FeCuSb2Te2 (Pmc21)

This crystal was built from CuSbTe (Pnma; itself a constructed crystal) by replacing 50% of the Cu by Fe in an ordered pattern.

Method
We optimised the atoms and lattice with plane-wave PBEsol in our DFT code, keeping the symmetry. We then ran LDA+SOC (VASP) on the result. For comparison we relaxed it with the machine-learned potential PET-OMat-S.

Computing times, on virtual CPUs of a shared AMD EPYC server
Method | k-points | One run
PBEsol (our DFT code) | 3×7×5 | 2.6 min on 1 CPU
LDA+SOC (VASP) | 3×7×5 | not given
r2SCAN (our DFT code) | 3×7×5 | 2.2 min on 2 CPUs
HISS (our DFT code) | 3×7×5 | 2.2 min on 16 CPUs
HSE06 (our DFT code) | 3×7×5 | 2.3 min on 16 CPUs
PET-OMat-S | n/a | under 1 s on 1 CPU
PBEsol+DMFT (w2dynamics) | 8×6×4 | not given
One run is the wall time to compute the 12-atom cell from scratch, at fixed geometry with those k-points, plus any analysis of its bands, orbitals and charges, which differs between methods. DMFT's k-points and times are for primitive cells, which can have fewer atoms, and one run covers its bands and all the iterations of its loop.

Bulk FeCuSb2Te2 was computed with parallel spins. At its relaxed geometry under PBEsol, the lower of two antiparallel starts ends about 65 meV per magnetic atom lower, so the moment, gap and stability given are not the ground state's.

Properties
Formation energy (eV/atom): PBEsol gives 0.166, PET-OMat-S gives 0.116
Spin moment per atom (μB): PBEsol gives 0.42, LDA+SOC gives 0.39
Volume per atom (Å³): PBEsol gives 27.62, PET-OMat-S gives 29.57
Bulk modulus (GPa): PBEsol gives 48, PET-OMat-S gives 44

It has no band gap in PBEsol. The hybrid HSE06 in our DFT code disagrees on the formation energy, giving −0.072 eV/atom. Dynamical mean-field theory (PBEsol+DMFT in w2dynamics; U = 6.6 eV and J = 0.82 eV on Fe d; a static U of 2 eV on Sb p and 2 eV on Te p) describes the paramagnet at 600 K. Such results depend on U and J, and some true Mott insulators stay metals. The paramagnet is a bad metal, in which d electrons of Fe scatter too strongly to form quasiparticles, so it has no mass enhancement. It has unscreened d moments of up to 2.5 μB.

Stability
At 0 K, PBEsol finds no imaginary vibration at the zone centre. In PBEsol it is unstable against its elements.

Structure
{"space_group": "Pmc21 (No. 26)", "abc_angstrom": [4.235, 6.059, 12.919], "angles": [90, 90, 90], "sites": [["Fe", "2a", 0, 0.1474, 0.6755], ["Cu", "2b", 0.5, 0.35, 0.3249], ["Sb", "2a", 0, 0.0922, 0.0214], ["Sb", "2b", 0.5, 0.5978, 0.4817], ["Te", "2a", 0, 0.1245, 0.3183], ["Te", "2b", 0.5, 0.6284, 0.1784]]}